Relaxed crystal structures

Sc8C4N (R-3m), relaxed in r2SCAN:
{"group": "R-3m", "cell": {"a": 6.624, "c": 16.251}, "sites": [["Sc", "6c", 0, 0, 0.2607], ["Sc", "18h", 0.1608, 0.8392, 0.589], ["C", "3a", 0, 0, 0], ["C", "9e", 0.5, 0, 0], ["N", "3b", 0, 0, 0.5]]}

Sc8C4N (C2/m), relaxed in r2SCAN:
{"group": "C2/m", "cell": {"a": 11.525, "b": 6.66, "c": 5.724, "beta": 109.86}, "sites": [["Sc", "4i", 0.8834, 0, 0.2571], ["Sc", "4i", 0.3768, 0, 0.2882], ["Sc", "8j", 0.1259, 0.2347, 0.2684], ["C", "4i", 0.2516, 0, 0.5077], ["C", "4h", 0, 0.2512, 0.5], ["N", "2a", 0, 0, 0]]}
